Relaxed structures from a DFT study of a vacancy of W beside a vacancy of S in free-standing monolayer 2H-WS2

They can include metastable forms and reference structures, such as a clean host or a free molecule. Learned potentials proposed many of the starting structures, and made any amorphous part.

A slab (S71W35, charge +2), relaxed in rev-vdW-DF2:
106
Lattice="19.0394 0 0 -9.5197 16.4886 0 0 0 19" pbc="T T F"
S 3.114 1.856 7.838
S 6.356 1.843 7.887
S 9.537 1.84 7.924
S -1.604 4.559 7.941
S 1.574 4.61 7.864
S 4.771 4.601 7.889
S 7.945 4.588 7.911
S 11.117 4.581 7.938
S -3.179 7.32 7.935
S -0.007 7.32 7.933
S 6.354 7.342 7.913
S 9.521 7.33 7.923
S 12.692 7.321 7.93
S 3.179 7.351 7.905
S -4.75 10.057 7.913
S -1.579 10.067 7.921
S 1.589 10.079 7.925
S 4.758 10.082 7.932
S 7.929 10.084 7.931
S 11.096 10.072 7.914
S -6.31 12.783 7.872
S -3.145 12.807 7.897
S 0.013 12.822 7.924
S 3.176 12.829 7.945
S 9.495 12.856 7.943
S -7.846 15.524 7.854
S -4.682 15.553 7.857
S -1.563 15.574 7.909
S 1.602 15.579 7.942
S 12.726 1.846 7.965
S 15.949 1.811 8.038
S 14.282 4.568 7.969
S 6.31 12.813 7.957
S 4.795 15.577 7.989
S 7.963 15.552 8.069
W 4.734 2.747 9.437
W 1.581 2.844 9.426
W -6.323 16.451 9.358
W 6.355 0.015 9.468
W 9.52 0.006 9.501
W 12.685 0.015 9.533
S 0 1.197 9.497
W 7.931 2.752 9.483
W 11.109 2.752 9.518
W -3.182 5.509 9.535
W 0 5.464 9.501
W 3.182 5.509 9.466
W 6.35 5.505 9.478
W 9.52 5.5 9.5
W 12.69 5.505 9.523
W -1.591 8.245 9.506
W 1.591 8.245 9.495
W 4.762 8.243 9.496
W 7.935 8.247 9.5
W 11.105 8.247 9.5
W 14.277 8.243 9.505
W -3.168 10.988 9.489
W 0 10.988 9.501
W 3.168 10.988 9.512
W 6.342 10.977 9.521
W 9.52 11.004 9.5
W 12.697 10.977 9.479
W -7.865 13.727 9.458
W -4.744 13.73 9.453
W -1.582 13.741 9.487
W 1.582 13.741 9.515
W 4.743 13.73 9.547
W 7.865 13.727 9.54
W 14.305 2.747 9.564
W -1.581 2.843 9.574
W 6.323 16.451 9.642
S -7.964 15.553 10.93
S 3.09 1.81 10.962
S 6.313 1.846 11.036
S 4.758 4.568 11.032
S -6.311 12.814 11.043
S -4.796 15.577 11.011
S 9.502 1.84 11.077
S 12.684 1.843 11.114
S -1.574 4.609 11.137
S 1.604 4.559 11.06
S 7.923 4.581 11.063
S 11.094 4.588 11.09
S 14.269 4.601 11.112
S 0.007 7.32 11.068
S 3.179 7.32 11.066
S 6.348 7.322 11.071
S 9.518 7.331 11.078
S 12.685 7.342 11.088
S -3.179 7.35 11.096
S -4.759 10.083 11.068
S -1.589 10.079 11.077
S 1.579 10.067 11.081
S 4.75 10.057 11.088
S 7.944 10.073 11.085
S 11.11 10.084 11.068
S -3.177 12.83 11.056
S -0.013 12.822 11.077
S 3.145 12.807 11.104
S 6.311 12.784 11.127
S 9.544 12.857 11.055
S 7.847 15.524 11.144
S -1.603 15.579 11.059
S 1.563 15.574 11.092
S 4.682 15.553 11.144
S 15.926 1.855 11.162

A slab (S71W35, charge +1, net moment 1 μB), relaxed in rev-vdW-DF2:
106
Lattice="19.0394 0 0 -9.5197 16.4886 0 0 0 19" pbc="T T F"
S 3.087 1.836 7.948
S 6.326 1.843 7.925
S 9.521 1.841 7.924
S 12.715 1.843 7.929
S -1.58 4.581 7.897
S 1.578 4.583 7.894
S 4.756 4.585 7.923
S 7.932 4.582 7.923
S 11.109 4.582 7.924
S 14.284 4.583 7.926
S -3.174 7.332 7.921
S 0 7.324 7.927
S 3.174 7.333 7.92
S 6.348 7.329 7.921
S 9.52 7.329 7.923
S 12.692 7.328 7.922
S -4.752 10.068 7.922
S -1.583 10.075 7.921
S 1.583 10.075 7.921
S 4.752 10.069 7.923
S 7.936 10.079 7.924
S 11.103 10.079 7.923
S -6.304 12.797 7.91
S -3.158 12.82 7.92
S 0.001 12.826 7.922
S 3.16 12.821 7.922
S 6.304 12.799 7.913
S 9.519 12.864 7.949
S -4.738 15.565 7.914
S -1.583 15.579 7.921
S 1.584 15.579 7.923
S 4.743 15.566 7.92
S 15.953 1.834 7.957
S -7.901 15.537 7.968
S 7.908 15.539 7.98
W 6.35 0.005 9.498
W 9.52 0.007 9.499
W 12.689 0.005 9.501
S 0 1.13 9.501
W 4.73 2.759 9.497
W 7.926 2.752 9.498
W 11.114 2.752 9.5
W 14.31 2.759 9.503
W -1.511 2.851 9.504
W 1.511 2.851 9.498
W -3.172 5.505 9.501
W 0 5.477 9.5
W 3.172 5.506 9.498
W 6.345 5.5 9.498
W 9.52 5.498 9.499
W 12.695 5.499 9.5
W -4.759 8.241 9.499
W -1.589 8.246 9.499
W 1.589 8.246 9.498
W 4.759 8.241 9.499
W 7.932 8.246 9.499
W 11.107 8.246 9.499
W -6.34 10.978 9.498
W -3.166 10.989 9.498
W 0 10.992 9.498
W 3.166 10.989 9.499
W 6.34 10.978 9.5
W 9.52 11.005 9.5
W -7.851 13.726 9.499
W -4.742 13.732 9.498
W -1.581 13.745 9.498
W 1.581 13.745 9.499
W 4.742 13.732 9.502
W 7.851 13.726 9.502
W -6.317 16.468 9.496
W 6.317 16.468 9.509
S 3.088 1.835 11.045
S -7.907 15.538 11.022
S 7.9 15.536 11.034
S 6.325 1.844 11.07
S 9.519 1.841 11.073
S 12.712 1.844 11.074
S 15.951 1.837 11.054
S -1.579 4.584 11.106
S 1.58 4.582 11.103
S 4.756 4.584 11.072
S 7.931 4.582 11.073
S 11.107 4.583 11.075
S 14.283 4.585 11.076
S -3.174 7.334 11.078
S 0 7.325 11.071
S 3.174 7.333 11.077
S 6.347 7.328 11.076
S 9.52 7.329 11.074
S 12.692 7.329 11.077
S -4.751 10.069 11.075
S -1.583 10.076 11.076
S 1.582 10.075 11.077
S 4.751 10.068 11.076
S 7.936 10.078 11.075
S 11.104 10.078 11.075
S -6.303 12.798 11.086
S -3.159 12.821 11.076
S -0.001 12.826 11.075
S 3.157 12.82 11.078
S 6.303 12.796 11.09
S 9.521 12.863 11.051
S -4.741 15.565 11.081
S -1.584 15.579 11.075
S 1.582 15.579 11.077
S 4.735 15.564 11.087

A slab (S71W35), relaxed in rev-vdW-DF2:
106
Lattice="19.0394 0 0 -9.5197 16.4886 0 0 0 19" pbc="T T F"
S 6.329 1.843 7.928
S 9.52 1.841 7.929
S 12.711 1.843 7.929
S -1.575 4.564 7.901
S 1.575 4.565 7.9
S 4.756 4.582 7.927
S 7.932 4.586 7.928
S 11.108 4.586 7.928
S 14.284 4.582 7.928
S -3.171 7.324 7.923
S 0 7.314 7.929
S 3.171 7.325 7.923
S 6.349 7.334 7.926
S 9.52 7.338 7.928
S 12.691 7.333 7.926
S -4.748 10.066 7.924
S -1.581 10.067 7.924
S 1.581 10.067 7.924
S 4.748 10.066 7.925
S 7.937 10.094 7.927
S 11.101 10.094 7.927
S -6.303 12.803 7.921
S -3.153 12.814 7.921
S 0 12.817 7.924
S 3.153 12.814 7.922
S 6.302 12.802 7.923
S -7.852 15.547 7.931
S 7.854 15.547 7.936
S -4.718 15.565 7.921
S -1.576 15.573 7.924
S 1.576 15.573 7.924
S 4.719 15.565 7.923
S 3.089 1.829 7.951
S 15.951 1.827 7.953
S 9.519 12.899 7.956
W 6.365 0.003 9.501
W 9.52 0.004 9.502
W 12.674 0.003 9.501
S 0 1.074 9.497
W -1.498 2.819 9.5
W 1.498 2.819 9.499
W 4.731 2.755 9.5
W 7.926 2.754 9.502
W 11.114 2.754 9.502
W 14.309 2.755 9.501
W -3.168 5.497 9.501
W 0 5.467 9.5
W 3.168 5.497 9.5
W 6.344 5.502 9.501
W 9.52 5.504 9.502
W 12.696 5.502 9.501
W -4.755 8.239 9.501
W -1.587 8.237 9.501
W 1.587 8.237 9.501
W 4.755 8.239 9.501
W 7.934 8.257 9.501
W 11.106 8.257 9.501
W -6.333 10.98 9.5
W -3.161 10.984 9.501
W 0 10.984 9.502
W 3.161 10.984 9.502
W 6.332 10.98 9.501
W 9.52 11.029 9.5
W -4.729 13.729 9.499
W -1.578 13.738 9.501
W 1.577 13.738 9.502
W 4.729 13.729 9.501
W -7.849 13.774 9.499
W 7.849 13.774 9.5
W -6.31 16.459 9.497
W 6.31 16.459 9.501
S 3.088 1.827 11.045
S 15.952 1.828 11.047
S 9.52 12.9 11.043
S 6.327 1.843 11.073
S 9.52 1.841 11.075
S 12.712 1.843 11.074
S -1.574 4.563 11.1
S 1.574 4.563 11.099
S 4.755 4.581 11.074
S 7.931 4.586 11.076
S 11.108 4.586 11.076
S 14.285 4.582 11.075
S -3.171 7.324 11.079
S 0 7.314 11.072
S 3.171 7.324 11.079
S 6.349 7.334 11.077
S 9.52 7.338 11.075
S 12.691 7.334 11.077
S -4.748 10.067 11.077
S -1.582 10.067 11.079
S 1.581 10.067 11.079
S 4.748 10.066 11.078
S 7.938 10.095 11.074
S 11.102 10.095 11.074
S -6.303 12.803 11.076
S -3.154 12.815 11.08
S 0 12.818 11.079
S 3.153 12.815 11.081
S 6.303 12.803 11.078
S -7.856 15.548 11.061
S 7.852 15.547 11.066
S -4.721 15.565 11.077
S -1.577 15.573 11.079
S 1.577 15.573 11.079
S 4.719 15.565 11.079

A slab (S71W35, charge -1, net moment 1 μB), relaxed in rev-vdW-DF2:
106
Lattice="19.0394 0 0 -9.5197 16.4886 0 0 0 19" pbc="T T F"
S 3.142 1.827 7.926
S 6.345 1.84 7.927
S 9.52 1.838 7.927
S 12.695 1.84 7.927
S 15.898 1.827 7.927
S -1.585 4.534 7.92
S 1.584 4.534 7.92
S 4.762 4.587 7.929
S 7.935 4.59 7.925
S 11.104 4.59 7.926
S 14.277 4.587 7.93
S -3.17 7.318 7.921
S 0 7.291 7.933
S 3.169 7.318 7.92
S 6.351 7.34 7.926
S 9.52 7.347 7.928
S 12.689 7.34 7.927
S -4.747 10.066 7.926
S -1.58 10.056 7.923
S 1.58 10.056 7.923
S 4.747 10.067 7.925
S 7.939 10.108 7.929
S 11.101 10.108 7.929
S -6.301 12.811 7.925
S -3.15 12.809 7.921
S 0 12.808 7.923
S 3.149 12.809 7.921
S 6.301 12.811 7.925
S -7.847 15.567 7.946
S -4.709 15.563 7.921
S -1.572 15.566 7.921
S 1.572 15.566 7.921
S 4.709 15.563 7.921
S 7.848 15.567 7.948
S 9.52 12.924 7.963
S 0 1.083 9.509
W 1.586 2.737 9.5
W 17.455 2.737 9.5
W 4.752 2.752 9.499
W 7.932 2.756 9.499
W 11.107 2.756 9.5
W 14.287 2.752 9.5
W 0 5.444 9.5
W -3.171 5.496 9.5
W 3.171 5.496 9.499
W 6.351 5.507 9.499
W 9.52 5.51 9.5
W 12.689 5.507 9.5
W -4.752 8.238 9.501
W -1.585 8.226 9.501
W 1.585 8.226 9.5
W 4.752 8.238 9.5
W 7.935 8.267 9.5
W 11.105 8.267 9.501
W -6.329 10.986 9.501
W -3.158 10.979 9.501
W 0 10.975 9.5
W 3.158 10.979 9.5
W 6.329 10.986 9.501
W 9.52 11.045 9.502
W -4.721 13.728 9.501
W -1.574 13.732 9.5
W 1.574 13.732 9.5
W 4.721 13.728 9.501
W -7.84 13.798 9.502
W 7.84 13.798 9.502
W -6.283 16.485 9.501
W -3.143 16.486 9.5
W 0 16.487 9.5
W 3.142 16.486 9.5
W 6.283 16.485 9.501
S 9.52 12.924 11.041
S 3.143 1.828 11.074
S 6.345 1.84 11.073
S 9.52 1.839 11.072
S 12.694 1.84 11.073
S 15.897 1.828 11.074
S -1.585 4.533 11.08
S 1.585 4.533 11.08
S 4.763 4.587 11.07
S 7.935 4.59 11.074
S 11.104 4.59 11.074
S 14.277 4.586 11.07
S -3.169 7.318 11.08
S 0 7.291 11.067
S 3.17 7.318 11.08
S 6.35 7.339 11.074
S 9.52 7.347 11.073
S 12.689 7.339 11.074
S -4.746 10.066 11.076
S -1.58 10.056 11.078
S 1.58 10.056 11.078
S 4.746 10.066 11.076
S 7.938 10.107 11.073
S 11.101 10.107 11.073
S -6.3 12.81 11.078
S -3.149 12.809 11.08
S 0 12.809 11.077
S 3.149 12.809 11.08
S 6.3 12.81 11.078
S -7.846 15.567 11.058
S -4.708 15.564 11.079
S -1.572 15.566 11.079
S 1.571 15.566 11.079
S 4.707 15.563 11.08
S 7.843 15.566 11.06

A slab (S71W35, charge -2), relaxed in rev-vdW-DF2:
106
Lattice="19.0394 0 0 -9.5197 16.4886 0 0 0 19" pbc="T T F"
S 3.186 1.836 7.915
S 15.853 1.836 7.916
S -1.602 4.541 7.93
S 1.601 4.542 7.929
S 0 7.306 7.948
S -6.277 12.787 7.925
S -3.141 12.805 7.944
S 3.141 12.805 7.945
S 6.277 12.787 7.926
S -7.808 15.515 7.88
S 7.809 15.516 7.882
S -4.702 15.561 7.931
S 4.702 15.561 7.932
S 6.352 1.845 7.958
S 9.52 1.841 7.97
S 12.688 1.845 7.959
S 4.767 4.589 7.966
S 7.935 4.591 7.973
S 11.104 4.591 7.973
S 14.273 4.589 7.966
S -3.17 7.312 7.957
S 3.17 7.312 7.956
S 6.349 7.336 7.968
S 9.52 7.342 7.972
S 12.69 7.336 7.969
S -4.741 10.057 7.957
S -1.579 10.057 7.952
S 1.579 10.057 7.952
S 4.741 10.057 7.957
S 7.936 10.1 7.956
S 11.104 10.099 7.955
S 0 12.809 7.953
S 9.52 12.921 7.96
S -1.569 15.568 7.951
S 1.569 15.568 7.952
S 0 1.425 8.448
W 3.222 0.022 9.474
W 15.818 0.022 9.476
W -1.572 2.733 9.468
W 1.572 2.733 9.467
W 4.751 2.753 9.525
W 7.931 2.754 9.542
W 11.108 2.754 9.543
W 14.289 2.753 9.527
W -3.163 5.486 9.537
W 0 5.458 9.51
W 3.163 5.486 9.536
W 6.347 5.506 9.544
W 9.52 5.509 9.547
W 12.693 5.506 9.545
W -4.747 8.234 9.538
W -1.582 8.226 9.528
W 1.583 8.226 9.528
W 4.747 8.234 9.538
W 7.933 8.268 9.539
W 11.106 8.268 9.539
W -6.325 10.985 9.524
W -3.155 10.98 9.529
W 0 10.976 9.529
W 3.155 10.98 9.53
W 6.325 10.985 9.524
W 9.52 11.048 9.514
W -4.721 13.724 9.512
W -1.574 13.732 9.529
W 1.574 13.732 9.529
W 4.721 13.723 9.513
W -7.814 13.807 9.48
W 7.814 13.807 9.481
W -3.148 16.484 9.523
W 0 16.486 9.536
W 3.148 16.484 9.523
S 9.52 12.96 11.015
S -7.901 15.598 10.993
S 7.9 15.598 10.995
S 3.114 1.824 11.074
S 6.334 1.831 11.104
S 9.519 1.833 11.113
S 12.705 1.831 11.105
S 15.925 1.824 11.075
S -1.553 4.522 11.09
S 1.554 4.522 11.089
S 4.752 4.578 11.108
S 7.931 4.587 11.119
S 11.108 4.588 11.12
S 14.288 4.578 11.109
S -3.159 7.311 11.113
S 0 7.289 11.091
S 3.16 7.311 11.112
S 6.347 7.343 11.114
S 12.693 7.343 11.115
S 9.52 7.352 11.114
S -4.745 10.07 11.105
S -1.579 10.056 11.106
S 1.579 10.056 11.106
S 4.745 10.07 11.105
S 7.943 10.121 11.097
S 11.096 10.122 11.097
S -6.307 12.822 11.09
S -3.155 12.814 11.104
S 0 12.81 11.106
S 3.155 12.814 11.104
S 6.307 12.822 11.09
S -4.743 15.573 11.076
S -1.581 15.566 11.108
S 1.581 15.566 11.109
S 4.743 15.573 11.078
